Relaxed structures: Fm-3m Cu(111) on P212121 GeF2(101)

8 cells of Cu(111) on 1 of GeF2(101), with [10-1] along [010]; the film is strained by +4.0% and +0.8% in the plane and −1.5% along its normal. The learned potential PET-MAD placed the film on the substrate, for up to three pairs of terminations. DFT then relaxed up to 6 Å on each side of the interface, with the rest of the substrate held and the rest of the film rigid, and the same atoms of each slab alone.

The interface (Cu48F40Ge20), relaxed in r2SCAN+rVV10:
108
Lattice="5.0903 0 0 0 9.093 0 0 0 44.8" pbc="T T F"
Ge 0.007 3.523 7.197
F 4.623 0.706 7.455
F 0.475 5.229 7.607
Ge 2.62 6.536 8.079
F 1.383 7.963 8.103
F 1.406 2.871 8.297
F 3.951 3.509 8.792
Ge 0.082 0.146 9.047
F 3.936 7.738 9.009
F 2.955 1.248 9.754
F 2.127 6.017 9.757
Ge 2.575 2.972 10.076
Ge 0.005 5.764 11.188
F 4.619 2.81 11.423
F 0.432 7.471 11.662
Ge 2.527 8.628 12.142
F 1.366 1.017 12.222
F 1.195 5.09 12.504
F 3.74 5.878 12.781
F 3.895 0.846 13.05
Ge 5.051 2.349 13.148
F 3.017 3.438 13.574
F 2.073 8.157 13.885
Ge 2.585 5.166 14.107
Ge 0.04 7.941 15.034
F 4.619 4.95 15.257
F 0.472 0.576 15.568
Ge 2.506 1.665 15.993
F 1.35 3.168 16.092
F 1.195 7.229 16.361
F 3.74 8.017 16.637
F 3.895 2.985 16.907
Ge 5.051 4.488 17.005
F 3.017 5.577 17.431
F 2.073 1.203 17.741
Ge 2.585 7.305 17.964
Ge 0.04 0.987 18.891
F 4.619 7.089 19.114
F 0.472 2.715 19.425
Ge 2.506 3.804 19.85
F 1.35 5.307 19.949
F 1.195 0.275 20.218
F 3.742 1.014 20.492
F 3.905 5.135 20.728
Ge 5.064 6.597 20.851
F 2.991 7.766 21.302
F 2.118 3.365 21.575
Ge 2.528 0.375 21.8
Ge 4.928 3.048 22.776
F 0.079 4.785 23.273
F 4.702 9.072 23.321
Ge 2.32 5.874 23.75
F 1.025 2.494 24.184
F 3.542 2.913 24.196
F 1.08 7.236 24.377
F 3.664 7.058 24.732
F 2.535 0.528 24.84
Ge 4.845 8.502 25.045
F 2.102 4.98 25.297
Ge 2.39 2.187 25.563
Cu 4.921 0.134 27.406
Cu 2.374 0.115 27.583
Cu 1.078 2.436 27.553
Cu 3.671 2.441 27.564
Cu 2.364 4.74 27.551
Cu 4.908 4.706 27.59
Cu 1.087 6.973 27.588
Cu 3.645 6.968 27.58
Cu 1.085 0.94 29.522
Cu 3.653 0.94 29.524
Cu 4.909 7.798 29.536
Cu 2.368 3.229 29.564
Cu 4.918 3.223 29.557
Cu 1.097 5.493 29.555
Cu 3.632 5.493 29.553
Cu 2.366 7.764 29.557
Cu 2.367 1.749 31.548
Cu 4.912 1.752 31.559
Cu 1.092 4.03 31.572
Cu 3.643 4.03 31.57
Cu 2.366 6.3 31.565
Cu 4.91 6.302 31.556
Cu 1.09 8.576 31.558
Cu 3.64 8.576 31.56
Cu 2.365 0.281 33.57
Cu 4.91 0.281 33.57
Cu 1.093 2.554 33.57
Cu 3.638 2.554 33.57
Cu 2.365 4.827 33.57
Cu 4.91 4.827 33.57
Cu 1.093 7.101 33.57
Cu 3.638 7.101 33.57
Cu 1.089 1.066 35.572
Cu 3.635 1.066 35.572
Cu 2.362 3.339 35.572
Cu 4.907 3.339 35.572
Cu 1.089 5.613 35.572
Cu 3.635 5.613 35.572
Cu 2.362 7.886 35.572
Cu 4.907 7.886 35.572
Cu 2.363 1.851 37.56
Cu 4.908 1.851 37.56
Cu 1.09 4.124 37.56
Cu 3.635 4.124 37.56
Cu 2.363 6.397 37.56
Cu 4.908 6.397 37.56
Cu 1.09 8.671 37.56
Cu 3.635 8.671 37.56

The strained slab of Fm-3m Cu(111) alone (Cu48), relaxed in r2SCAN+rVV10:
48
Lattice="5.0903 0 0 0 9.093 0 0 0 23.04" pbc="T T F"
Cu 2.337 0.169 6.522
Cu 4.882 0.17 6.522
Cu 1.064 2.443 6.522
Cu 3.609 2.443 6.522
Cu 2.336 4.717 6.522
Cu 4.881 4.716 6.522
Cu 1.063 6.99 6.522
Cu 3.608 6.99 6.522
Cu 1.064 0.959 8.505
Cu 3.609 0.959 8.505
Cu 2.336 3.232 8.505
Cu 4.881 3.232 8.505
Cu 1.063 5.506 8.505
Cu 3.608 5.506 8.505
Cu 2.335 7.778 8.505
Cu 4.88 7.779 8.505
Cu 2.336 1.758 10.517
Cu 4.881 1.757 10.517
Cu 1.063 4.031 10.517
Cu 3.609 4.031 10.517
Cu 2.336 6.304 10.517
Cu 4.881 6.304 10.517
Cu 1.063 8.577 10.517
Cu 3.608 8.577 10.517
Cu 2.336 0.28 12.522
Cu 4.881 0.28 12.522
Cu 1.063 2.554 12.522
Cu 3.608 2.554 12.522
Cu 2.336 4.827 12.522
Cu 4.881 4.827 12.522
Cu 1.063 7.1 12.522
Cu 3.608 7.1 12.522
Cu 1.06 1.065 14.523
Cu 3.605 1.065 14.523
Cu 2.332 3.339 14.523
Cu 4.878 3.339 14.523
Cu 1.06 5.612 14.523
Cu 3.605 5.612 14.523
Cu 2.332 7.885 14.523
Cu 4.878 7.885 14.523
Cu 2.333 1.85 16.512
Cu 4.878 1.85 16.512
Cu 1.061 4.124 16.512
Cu 3.606 4.124 16.512
Cu 2.333 6.397 16.512
Cu 4.878 6.397 16.512
Cu 1.061 8.67 16.512
Cu 3.606 8.67 16.512
